Relaxed point defects in KAg2Te2 (I4/mmm)

Each is one defect in a periodic cell, named by the atoms that it adds and removes. Nearby atoms may have rearranged, and its site needn't be the most stable one. Unless it was free, the lattice is the bulk crystal's, which may come from another functional.

One Ag vacancy (Ag19K10Te20), relaxed in r2SCAN+rVV10:
49
Lattice="2.132 -6.3961 7.891 4.264 -12.7921 0 21.3202 -21.3202 0" pbc="T T T"
K 21.329 -29.863 0.057
K 17.05 -25.56 0.054
K 12.798 -17.08 0.054
K 8.519 -12.778 0.057
K 21.233 -25.569 0.395
K 8.615 -17.072 0.395
Te 19.12 -23.249 2.037
Te 10.728 -19.391 2.037
Te 23.378 -27.872 2.101
Te 19.142 -27.774 2.127
Te 14.721 -23.322 2.067
Te 15.127 -19.319 2.067
Te 10.706 -14.866 2.127
Te 6.47 -14.769 2.101
Te 24.184 -31.996 2.174
Te 5.665 -10.644 2.174
Ag 19.126 -25.513 3.847
Ag 21.294 -23.479 3.77
Ag 10.722 -17.127 3.847
Ag 4.29 -6.37 3.77
Ag 16.955 -23.415 3.876
Ag 12.893 -19.226 3.876
Ag 2.132 -4.264 3.894
Ag 23.504 -34.048 3.997
Ag 21.328 -32.029 4.038
Ag 19.237 -29.886 3.961
Ag 23.541 -29.909 4.001
Ag 21.285 -27.653 4.033
Ag 12.784 -23.403 4.038
Ag 8.563 -14.987 4.033
Ag 10.611 -12.755 3.961
Ag 6.308 -12.731 4.001
Ag 6.344 -8.593 3.997
Ag 17.056 -27.716 4.056
Ag 14.924 -21.32 4.121
Te 21.399 -29.921 5.83
Te 17.059 -25.489 5.8
Te 21.285 -25.397 5.787
Te 8.563 -17.243 5.787
Te 12.79 -17.151 5.8
Te 8.449 -12.719 5.83
Te 4.258 -12.058 5.804
Te 4.27 -9.262 5.804
Te 17.172 -21.363 5.882
Te 12.676 -21.277 5.882
K 23.473 -27.835 7.609
K 6.375 -14.805 7.609
K 19.204 -27.719 7.666
K 10.644 -14.921 7.666
